Relaxed structures: Fm-3m Al(100) on P42/mnm FeGa3(001)

5 cells of Al(100) on 1 of FeGa3(001), with [031] along [100]; the film is strained by −1.9% and −1.9% in the plane and +2.3% along its normal. The learned potential PET-MAD placed the film on the substrate, for up to three pairs of terminations. DFT then relaxed up to 6 Å on each side of the interface, with the rest of the substrate held and the rest of the film rigid, and the same atoms of each slab alone.

The interface (Al30Fe14Ga42), relaxed in r2SCAN+rVV10:
86
Lattice="6.1677 0 0 0 6.1677 0 0 0 48" pbc="T T F"
Ga 5.197 1.046 7.094
Ga 4.296 3.467 7.197
Ga 2.995 6.121 8.23
Ga 0.485 3.198 8.276
Fe 5.194 5.211 8.415
Fe 0.89 0.898 8.554
Ga 5.188 0.991 10.001
Ga 0.973 5.196 9.991
Ga 2.158 2.087 10.122
Ga 4.057 4.047 10.12
Fe 4.046 2.122 11.689
Ga 0.004 3.089 11.664
Fe 2.128 4.041 11.697
Ga 3.091 6.158 11.671
Ga 2.126 2.126 13.223
Ga 4.042 4.042 13.223
Ga 5.21 0.958 13.392
Ga 0.958 5.21 13.392
Ga 3.084 0 14.923
Fe 0.966 0.966 14.923
Ga 0 3.084 14.923
Fe 5.202 5.202 14.923
Ga 5.21 0.958 16.453
Ga 0.958 5.21 16.453
Ga 2.126 2.126 16.623
Ga 4.042 4.042 16.623
Ga 3.084 0 18.153
Fe 4.05 2.118 18.153
Ga 0 3.084 18.153
Fe 2.118 4.05 18.153
Ga 2.126 2.126 19.684
Ga 4.042 4.042 19.684
Ga 5.21 0.958 19.854
Ga 0.958 5.21 19.854
Ga 3.084 0 21.384
Fe 0.966 0.966 21.384
Ga 0 3.084 21.384
Fe 5.202 5.202 21.384
Ga 5.21 0.958 22.914
Ga 0.958 5.21 22.914
Ga 2.126 2.126 23.084
Ga 4.042 4.042 23.084
Fe 4.048 2.117 24.61
Ga 0.002 3.074 24.611
Fe 2.115 4.054 24.614
Ga 3.093 6.164 24.617
Ga 2.133 2.104 26.121
Ga 4.04 4.021 26.139
Ga 5.177 0.958 26.312
Ga 0.957 5.247 26.283
Ga 0.018 3.123 27.812
Fe 5.237 5.217 27.783
Fe 0.977 1.01 27.889
Ga 3.025 5.908 27.935
Ga 2.677 2.325 28.967
Ga 5.01 1.057 29.19
Al 0.787 5.341 29.424
Al 4.492 4.093 29.795
Al 0.782 1.535 30.793
Al 3.226 0.268 30.946
Al 2.132 3.868 30.987
Al 0.133 3.314 32.746
Al 5.113 0.863 32.783
Al 3.938 4.534 32.773
Al 1.337 5.772 32.803
Al 2.662 2.071 32.928
Al 0.787 1.468 34.849
Al 4.503 2.69 34.848
Al 5.72 5.179 34.846
Al 3.25 0.206 34.856
Al 2.002 3.942 34.856
Al 5.106 0.85 36.902
Al 2.638 2.084 36.902
Al 0.171 3.317 36.902
Al 3.872 4.551 36.902
Al 1.405 5.784 36.902
Al 3.252 0.234 38.949
Al 0.785 1.468 38.949
Al 4.486 2.701 38.949
Al 2.019 3.935 38.949
Al 5.719 5.169 38.949
Al 5.103 0.852 41.007
Al 2.636 2.086 41.007
Al 0.169 3.319 41.007
Al 3.87 4.553 41.007
Al 1.403 5.786 41.007

The strained slab of Fm-3m Al(100) alone (Al30), relaxed in r2SCAN+rVV10:
30
Lattice="6.1677 0 0 0 6.1677 0 0 0 24" pbc="T T F"
Al 3.256 0.232 6.998
Al 0.789 1.466 6.998
Al 4.49 2.699 6.998
Al 2.023 3.933 6.998
Al 5.723 5.166 6.998
Al 5.106 0.849 9.016
Al 2.639 2.082 9.016
Al 0.172 3.316 9.016
Al 3.873 4.549 9.016
Al 1.406 5.783 9.016
Al 3.256 0.232 11.018
Al 0.789 1.465 11.018
Al 4.489 2.699 11.018
Al 2.022 3.932 11.018
Al 5.723 5.166 11.018
Al 5.106 0.848 13.021
Al 2.639 2.082 13.021
Al 0.172 3.315 13.021
Al 3.872 4.549 13.021
Al 1.405 5.783 13.021
Al 3.253 0.233 15.069
Al 0.786 1.466 15.069
Al 4.486 2.7 15.069
Al 2.019 3.933 15.069
Al 5.72 5.167 15.069
Al 5.104 0.85 17.126
Al 2.637 2.084 17.126
Al 0.17 3.317 17.126
Al 3.87 4.551 17.126
Al 1.403 5.785 17.126
